Relaxed crystal structures

Ba3CdGa (Cmcm), relaxed in r2SCAN+rVV10:
{"group": "Cmcm", "cell": {"a": 5.889, "b": 23.277, "c": 5.89}, "sites": [["Ba", "4c", 0, 0.0793, 0.25], ["Ba", "4c", 0, 0.2495, 0.25], ["Ba", "4c", 0, 0.4191, 0.25], ["Cd", "4c", 0, 0.6625, 0.25], ["Ga", "4c", 0, 0.8404, 0.25]]}

Ba3HgTl (Cmcm), relaxed in r2SCAN+rVV10:
{"group": "Cmcm", "cell": {"a": 5.982, "b": 23.344, "c": 5.981}, "sites": [["Ba", "4c", 0, 0.0782, 0.25], ["Ba", "4c", 0, 0.2494, 0.25], ["Ba", "4c", 0, 0.4198, 0.25], ["Hg", "4c", 0, 0.6596, 0.25], ["Tl", "4c", 0, 0.8406, 0.25]]}

Ba3ZnGa (Cmcm), relaxed in r2SCAN+rVV10:
{"group": "Cmcm", "cell": {"a": 5.791, "b": 23.057, "c": 5.791}, "sites": [["Ba", "4c", 0, 0.0808, 0.25], ["Ba", "4c", 0, 0.2494, 0.25], ["Ba", "4c", 0, 0.4172, 0.25], ["Zn", "4c", 0, 0.6617, 0.25], ["Ga", "4c", 0, 0.8391, 0.25]]}

Ba3Ag2 (I4/mmm), relaxed in r2SCAN+rVV10:
{"group": "I4/mmm", "cell": {"a": 4.081, "c": 23.189}, "sites": [["Ba", "2a", 0, 0, 0], ["Ba", "4e", 0, 0, 0.1701], ["Ag", "4e", 0, 0, 0.412]]}

Ba3Sn2 (I4/mmm), relaxed in r2SCAN+rVV10:
{"group": "I4/mmm", "cell": {"a": 4.002, "c": 26.367}, "sites": [["Ba", "2a", 0, 0, 0], ["Ba", "4e", 0, 0, 0.1722], ["Sn", "4e", 0, 0, 0.409]]}

Na2Ba3 (I4/mmm), relaxed in r2SCAN+rVV10:
{"group": "I4/mmm", "cell": {"a": 4.576, "c": 26.241}, "sites": [["Ba", "2a", 0, 0, 0], ["Ba", "4e", 0, 0, 0.1871], ["Na", "4e", 0, 0, 0.4069]]}
